Relaxed surfaces of Ga4As3P (P-43m)

Miller indices refer to the conventional cell with roughly a = 5.7 Å. A slab's termination, or an adsorbate's site, needn't be the most stable one. Unless it was free, the lattice is the bulk crystal's, which may come from another functional.

A (210) slab (15 As, 20 Ga and 5 P atoms), relaxed in r2SCAN with the first 16 atoms held:
40
Lattice="5.612 0 0 0 12.5488 0 0 0 27.0838" pbc="T T F"
P 0 5.02 11.33
As 2.806 11.294 11.33
Ga 4.233 6.869 11.946
Ga 1.379 0.617 11.99
As 2.806 2.51 12.585
As 0 8.784 12.585
Ga 1.379 4.403 13.18
Ga 4.233 10.699 13.223
P 0 0 13.839
As 2.806 6.274 13.839
Ga 4.233 1.85 14.456
Ga 1.379 8.146 14.499
As 0 3.765 15.094
As 2.806 10.039 15.094
Ga 4.233 5.679 15.733
Ga 1.379 11.932 15.689
As 3.03 0.099 7.309
Ga 1.458 11.097 7.924
As 2.941 3.936 8.518
Ga 1.796 1.842 8.583
Ga 5.056 7.26 8.681
P 5.499 9.852 8.849
Ga 4.219 11.868 9.426
Ga 1.475 5.555 9.598
As 2.873 7.526 9.935
As 5.578 1.283 10.038
Ga 4.133 3.258 10.65
Ga 1.421 9.388 10.726
As 2.808 1.24 16.33
P 0.024 7.567 16.27
Ga 1.373 3.082 17.043
Ga 4.286 9.4 17.061
As 2.653 5.046 17.517
As 0.217 11.245 17.741
Ga 4.675 0.803 17.856
Ga 1.385 7.069 18.212
Ga 4.569 4.65 18.913
P 0.089 2.588 18.956
As 3.294 8.415 19.105
As 5.098 6.808 19.852
